Relaxed structures: R-3m RbNdSe2(10-11) on Fd-3m Si(111)

4 cells of RbNdSe2(10-11) on 11 of Si(111), with [2-31-1] along [2-31]; the film is strained by +2.6% and −1.7% in the plane and −0.6% along its normal. The learned potential PET-MAD placed the film on the substrate, for up to three pairs of terminations. DFT then relaxed up to 6 Å on each side of the interface, with the rest of the substrate held and the rest of the film rigid, and the same atoms of each slab alone.

The interface (11 H, 20 Nd, 20 Rb, 40 Se and 176 Si atoms), relaxed in r2SCAN+rVV10:
267
Lattice="-1.9202 9.9774 0 -13.441 -3.3258 0 0 0 57.6" pbc="T T F"
H -13.43 -3.32 6.59
H -11.509 0.006 6.59
H -7.669 0.006 6.59
H -3.829 0.006 6.59
H -13.43 3.332 6.59
H -9.589 3.332 6.59
H -5.749 3.332 6.59
H -1.909 3.332 6.59
H -11.509 6.657 6.59
H -7.669 6.657 6.59
H -3.829 6.657 6.59
Si -13.432 -3.322 8.083
Si -11.512 0.004 8.083
Si -7.672 0.004 8.083
Si -3.832 0.004 8.083
Si -13.432 3.33 8.083
Si -9.592 3.33 8.083
Si -5.752 3.33 8.083
Si -1.911 3.33 8.083
Si -11.512 6.656 8.083
Si -7.672 6.656 8.083
Si -3.832 6.656 8.083
Si -11.513 -2.215 8.839
Si -13.433 1.111 8.839
Si -9.593 1.111 8.839
Si -5.753 1.111 8.839
Si -1.913 1.111 8.839
Si -11.513 4.437 8.839
Si -7.673 4.437 8.839
Si -3.833 4.437 8.839
Si -9.593 7.763 8.839
Si -5.753 7.763 8.839
Si -1.913 7.763 8.839
Si -11.512 -2.214 11.188
Si -13.432 1.112 11.188
Si -9.591 1.112 11.188
Si -5.751 1.112 11.188
Si -1.911 1.112 11.188
Si -11.512 4.438 11.188
Si -7.671 4.438 11.188
Si -3.831 4.438 11.188
Si -9.591 7.764 11.188
Si -5.751 7.764 11.188
Si -1.911 7.764 11.188
Si -13.431 -1.106 11.968
Si -9.591 -1.106 11.968
Si -5.751 -1.106 11.968
Si -11.511 2.22 11.968
Si -7.671 2.22 11.968
Si -3.831 2.22 11.968
Si -13.431 5.546 11.968
Si -9.591 5.546 11.968
Si -5.751 5.546 11.968
Si -1.911 5.546 11.968
Si -3.831 8.872 11.968
Si -13.441 -1.109 14.315
Si -9.601 -1.109 14.315
Si -5.76 -1.109 14.315
Si -11.521 2.217 14.315
Si -7.681 2.217 14.315
Si -3.84 2.217 14.315
Si -13.441 5.543 14.315
Si -9.601 5.543 14.315
Si -5.76 5.543 14.315
Si -1.92 5.543 14.315
Si -3.84 8.869 14.315
Si -11.521 0 15.099
Si -7.681 0 15.099
Si -3.84 0 15.099
Si 0 0 15.099
Si -13.441 3.326 15.099
Si -9.601 3.326 15.099
Si -5.76 3.326 15.099
Si -1.92 3.326 15.099
Si -11.521 6.652 15.099
Si -7.681 6.652 15.099
Si -3.84 6.652 15.099
Si -11.521 0 17.45
Si -7.681 0 17.45
Si -3.84 0 17.45
Si 0 0 17.45
Si -13.441 3.326 17.45
Si -9.601 3.326 17.45
Si -5.76 3.326 17.45
Si -1.92 3.326 17.45
Si -11.521 6.652 17.45
Si -7.681 6.652 17.45
Si -3.84 6.652 17.45
Si -11.521 -2.217 18.234
Si -13.441 1.109 18.234
Si -9.601 1.109 18.234
Si -5.76 1.109 18.234
Si -1.92 1.109 18.234
Si -11.521 4.434 18.234
Si -7.681 4.434 18.234
Si -3.84 4.434 18.234
Si -9.601 7.76 18.234
Si -5.76 7.76 18.234
Si -1.92 7.76 18.234
Si -11.521 -2.217 20.586
Si -13.441 1.109 20.586
Si -9.601 1.109 20.586
Si -5.76 1.109 20.586
Si -1.92 1.109 20.586
Si -11.521 4.434 20.586
Si -7.681 4.434 20.586
Si -3.84 4.434 20.586
Si -9.601 7.76 20.586
Si -5.76 7.76 20.586
Si -1.92 7.76 20.586
Si -13.441 -1.109 21.37
Si -9.601 -1.109 21.37
Si -5.76 -1.109 21.37
Si -11.521 2.217 21.37
Si -7.681 2.217 21.37
Si -3.84 2.217 21.37
Si -13.441 5.543 21.37
Si -9.601 5.543 21.37
Si -5.76 5.543 21.37
Si -1.92 5.543 21.37
Si -3.84 8.869 21.37
Si -13.441 -1.109 23.722
Si -9.601 -1.109 23.722
Si -5.76 -1.109 23.722
Si -11.521 2.217 23.722
Si -7.681 2.217 23.722
Si -3.84 2.217 23.722
Si -13.441 5.543 23.722
Si -9.601 5.543 23.722
Si -5.76 5.543 23.722
Si -1.92 5.543 23.722
Si -3.84 8.869 23.722
Si -11.521 0 24.505
Si -7.681 0 24.505
Si -3.84 0 24.505
Si 0 0 24.505
Si -13.441 3.326 24.505
Si -9.601 3.326 24.505
Si -5.76 3.326 24.505
Si -1.92 3.326 24.505
Si -11.521 6.652 24.505
Si -7.681 6.652 24.505
Si -3.84 6.652 24.505
Si -3.838 -0.004 26.848
Si -7.71 6.619 26.849
Si -3.812 6.613 26.845
Si -13.439 -3.314 26.865
Si -11.486 -0.034 26.857
Si -7.684 -0.007 26.857
Si -9.618 3.33 26.89
Si -5.767 3.305 26.85
Si -1.917 3.323 26.863
Si -13.426 3.355 26.904
Si -11.557 6.626 26.868
Si -5.755 7.723 27.511
Si -13.401 1.102 27.593
Si -1.927 1.107 27.644
Si -9.639 7.745 27.626
Si -11.528 -2.236 27.712
Si -9.592 1.103 27.651
Si -5.759 1.073 27.674
Si -7.676 4.408 27.664
Si -3.847 4.406 27.653
Si -1.941 7.775 27.679
Si -11.512 4.456 27.786
Si -5.79 7.647 29.836
Si -5.775 -1.009 29.907
Si -13.383 1.121 29.948
Si -9.518 1.061 29.994
Si -2.058 1.205 29.995
Si -7.608 4.379 30.015
Si -3.955 4.356 30.024
Si -9.717 7.805 30.006
Si -11.491 -2.267 30.094
Si -5.713 1.29 30.081
Si -2.004 5.566 30.067
Si -1.935 7.878 30.081
Si -11.563 4.552 30.23
Si -13.475 -1.137 30.691
Si -11.398 2.253 30.732
Si -4.015 8.925 30.666
Si -9.45 5.588 30.826
Si -5.773 5.549 30.946
Si -9.649 -1.074 31.033
Si -7.699 2.205 30.989
Si -3.837 2.264 31.133
Si -13.544 5.578 31.187
Rb -6.324 -0.77 32.894
Se -4.777 8.943 32.921
Se -13.617 -1.141 33.045
Rb -14.217 2.06 32.964
Se -11.063 2.203 33.08
Se -8.77 5.786 33.101
Nd -5.367 6.162 33.945
Nd -2.054 9.35 33.933
Nd -10.809 -0.65 33.971
Nd -8.315 2.977 33.981
Se -5.585 3.472 34.97
Se -2.657 6.661 35.095
Se -8.274 0.213 35.151
Se -12.955 6.694 35.173
Rb -2.16 3.391 35.718
Rb -4.751 0.379 35.83
Rb -12.521 3.545 35.918
Rb -9.728 6.919 36.005
Se -12.07 0.318 36.607
Se -1.411 0.282 36.572
Se -6.357 7.06 36.608
Se -9.228 3.695 36.756
Nd -12.191 -2.424 37.721
Nd -6.462 4.228 37.712
Nd -3.557 7.549 37.737
Nd -9.357 0.903 37.753
Se -9.41 -1.938 38.691
Se -6.53 1.388 38.691
Se -14.21 4.714 38.691
Se -3.649 4.714 38.691
Rb -13.678 1.567 39.561
Rb -3.117 1.567 39.561
Rb -10.798 4.893 39.561
Rb -7.917 8.219 39.561
Se -13.152 -1.577 40.432
Se -10.272 1.748 40.432
Se -7.392 5.074 40.432
Se -4.511 8.4 40.432
Nd -10.331 -1.109 41.409
Nd -7.451 2.217 41.409
Nd -15.131 5.543 41.409
Nd -4.571 5.543 41.409
Se -7.512 -0.641 42.385
Se -4.632 2.685 42.385
Se -12.313 6.011 42.385
Se -1.752 6.011 42.385
Rb -4.1 -0.462 43.256
Rb -11.78 2.864 43.256
Rb -1.22 2.864 43.256
Rb -8.9 6.19 43.256
Se -11.255 -0.28 44.127
Se -8.374 3.046 44.127
Se -5.494 6.371 44.127
Se -2.614 9.697 44.127
Nd -8.434 0.189 45.104
Nd -5.553 3.515 45.104
Nd -13.234 6.84 45.104
Nd -2.673 6.84 45.104
Se -5.59 0.646 46.06
Se -13.271 3.971 46.06
Se -2.691 3.978 46.06
Se -10.371 7.304 46.06
Rb -12.749 0.733 47.11
Rb -2.106 0.773 47.127
Rb -9.786 4.099 47.127
Rb -6.989 7.384 47.11
Se -12.118 -2.451 47.896
Se -6.358 4.2 47.896
Se -9.337 0.86 47.955
Se -3.576 7.512 47.955
Nd -9.223 -2.084 48.803
Nd -6.409 1.337 48.772
Nd -3.462 4.567 48.803
Nd -14.09 4.663 48.772
Se -6.655 -1.317 49.921
Se -3.798 1.909 49.896
Se -14.335 2.009 49.921
Se -11.479 5.235 49.896
Rb -11.142 2.075 50.823
Rb -5.381 8.726 50.823

The strained slab of R-3m RbNdSe2(10-11) alone (20 Nd, 20 Rb and 40 Se atoms), relaxed in r2SCAN+rVV10:
80
Lattice="-1.9202 9.9774 0 -13.441 -3.3258 0 0 0 32" pbc="T T F"
Rb -6.54 -1.107 6.66
Rb -14.219 2.219 6.658
Se -13.875 -0.938 7.625
Se -11.021 2.305 7.611
Se -8.115 5.714 7.625
Se -5.261 8.957 7.611
Nd -11.329 -0.309 8.799
Nd -8.495 3.093 8.762
Nd -5.568 6.343 8.799
Nd -2.735 9.744 8.762
Se -8.386 0.151 9.521
Se -2.625 6.803 9.521
Se -5.603 3.471 9.592
Se -13.284 6.797 9.592
Rb -2.204 3.553 10.32
Rb -9.884 6.88 10.32
Rb -4.986 0.283 10.355
Rb -12.668 3.608 10.355
Se -12.123 0.374 11.436
Se -1.585 0.36 11.429
Se -9.266 3.686 11.429
Se -6.363 7.026 11.436
Nd -12.179 -2.489 12.336
Nd -9.28 0.828 12.334
Nd -6.419 4.162 12.336
Nd -3.52 7.48 12.334
Se -9.389 -1.996 13.304
Se -6.509 1.33 13.304
Se -14.19 4.656 13.304
Se -3.629 4.656 13.304
Rb -13.657 1.509 14.174
Rb -3.096 1.509 14.174
Rb -10.777 4.835 14.174
Rb -7.897 8.161 14.174
Se -13.132 -1.635 15.045
Se -10.251 1.691 15.045
Se -7.371 5.016 15.045
Se -4.491 8.342 15.045
Nd -10.311 -1.166 16.023
Nd -7.43 2.159 16.023
Nd -15.111 5.485 16.023
Nd -4.55 5.485 16.023
Se -7.492 -0.698 16.998
Se -4.612 2.628 16.998
Se -12.292 5.953 16.998
Se -1.731 5.953 16.998
Rb -4.079 -0.519 17.869
Rb -11.76 2.807 17.869
Rb -1.199 2.807 17.869
Rb -8.88 6.132 17.869
Se -11.234 -0.338 18.74
Se -8.354 2.988 18.74
Se -5.474 6.314 18.74
Se -2.594 9.64 18.74
Nd -8.413 0.131 19.717
Nd -5.533 3.457 19.717
Nd -13.213 6.783 19.717
Nd -2.653 6.783 19.717
Se -5.57 0.588 20.673
Se -13.251 3.914 20.673
Se -2.67 3.921 20.673
Se -10.351 7.247 20.673
Rb -12.729 0.675 21.724
Rb -2.085 0.716 21.74
Rb -9.766 4.041 21.74
Rb -6.968 7.327 21.724
Se -12.098 -2.509 22.509
Se -6.337 4.142 22.509
Se -9.316 0.802 22.568
Se -3.556 7.454 22.568
Nd -9.202 -2.142 23.416
Nd -6.389 1.28 23.385
Nd -3.442 4.509 23.416
Nd -14.069 4.605 23.385
Se -6.634 -1.374 24.534
Se -3.778 1.851 24.509
Se -14.315 1.951 24.534
Se -11.458 5.177 24.509
Rb -11.121 2.017 25.436
Rb -5.361 8.669 25.436
